Relaxed structures from a DFT study of the gas-phase ligand exchange Rh(cod)Cp + AlCl3 → Rh(cod)Cl + AlCpCl2; cod: 1,5-cyclooctadiene

They can include metastable forms and fragments. Learned potentials proposed many of the starting structures.

A free molecule (13 C, 17 H and 1 Rh atoms, singlet), relaxed in ωB97X-D3(BJ):
31
pbc="F F F"
Rh 0.55 -0.045 0.51
C -0.377 -1.557 -0.603
H 0.101 -2.517 -0.376
C 0.326 -0.69 -1.481
H 1.296 -1.048 -1.843
C -0.373 0.322 -2.386
H -1.373 -0.052 -2.653
H 0.178 0.402 -3.337
C -0.461 1.704 -1.721
H -1.319 2.284 -2.112
H 0.443 2.281 -1.975
C -0.522 1.604 -0.207
H -0.18 2.506 0.316
C -1.397 0.749 0.513
H -1.647 1.057 1.535
C -2.433 -0.143 -0.166
H -2.757 0.323 -1.11
H -3.334 -0.198 0.463
C -1.883 -1.556 -0.41
H -2.389 -2.042 -1.266
H -2.1 -2.181 0.471
C 2.307 1.015 1.514
H 2.601 2.038 1.284
C 1.315 0.619 2.483
H 0.761 1.298 3.131
C 1.255 -0.804 2.517
H 0.641 -1.412 3.18
C 2.119 -1.278 1.485
H 2.295 -2.323 1.23
C 2.804 -0.154 0.903
H 3.552 -0.201 0.112

The reactants' complex (1 Al, 13 C, 3 Cl, 17 H and 1 Rh atoms, singlet), relaxed in ωB97X-D3(BJ):
35
pbc="F F F"
Rh 0.237 0.079 0.028
C -0.546 -1.431 -1.21
H -0.153 -2.393 -0.86
C 0.331 -0.625 -1.968
H 1.343 -1.016 -2.124
C -0.142 0.397 -2.996
H -1.102 0.069 -3.422
H 0.567 0.418 -3.837
C -0.26 1.801 -2.385
H -0.987 2.421 -2.942
H 0.711 2.314 -2.471
C -0.619 1.76 -0.912
H -0.315 2.648 -0.347
C -1.643 0.969 -0.346
H -2.04 1.303 0.62
C -2.578 0.088 -1.168
H -2.712 0.527 -2.168
H -3.576 0.092 -0.705
C -2.061 -1.356 -1.263
H -2.441 -1.858 -2.172
H -2.447 -1.933 -0.409
C 1.871 1.098 1.297
H 2.293 2.086 1.12
C 0.706 0.822 2.06
H 0.098 1.556 2.588
C 0.572 -0.621 2.19
H -0.349 -1.133 2.492
C 1.566 -1.182 1.288
H 1.729 -2.246 1.121
C 2.398 -0.131 0.823
H 3.296 -0.253 0.22
Al 1.442 -0.989 4.126
Cl 1.38 -3.103 4.207
Cl 0.049 -0.022 5.393
Cl 3.379 -0.157 4.133

An intermediate (1 Al, 13 C, 3 Cl, 17 H and 1 Rh atoms, singlet), relaxed in ωB97X-D3(BJ):
35
pbc="F F F"
Rh 0.17 0.393 -0.038
C -0.197 -1.516 -0.855
H 0.506 -2.219 -0.396
C 0.32 -0.691 -1.865
H 1.387 -0.795 -2.091
C -0.512 -0.095 -2.992
H -1.368 -0.752 -3.201
H 0.091 -0.083 -3.913
C -0.975 1.328 -2.659
H -1.878 1.6 -3.237
H -0.192 2.044 -2.954
C -1.224 1.511 -1.178
H -1.142 2.546 -0.829
C -1.921 0.621 -0.348
H -2.283 1.017 0.607
C -2.586 -0.663 -0.814
H -2.919 -0.552 -1.857
H -3.496 -0.826 -0.217
C -1.653 -1.873 -0.653
H -1.943 -2.694 -1.334
H -1.752 -2.263 0.372
C 2.893 0.77 2.538
H 3.314 1.479 3.255
C 1.891 -0.241 2.866
H 1.896 -0.789 3.819
C 1.624 -0.948 1.626
H 1.047 -1.871 1.572
C 2.35 -0.332 0.6
H 2.522 -0.741 -0.395
C 3.13 0.739 1.188
H 3.781 1.416 0.632
Al 0.191 0.809 3.18
Cl -1.512 -0.468 3.065
Cl 0.126 2.243 1.517
Cl 0.314 1.896 4.988
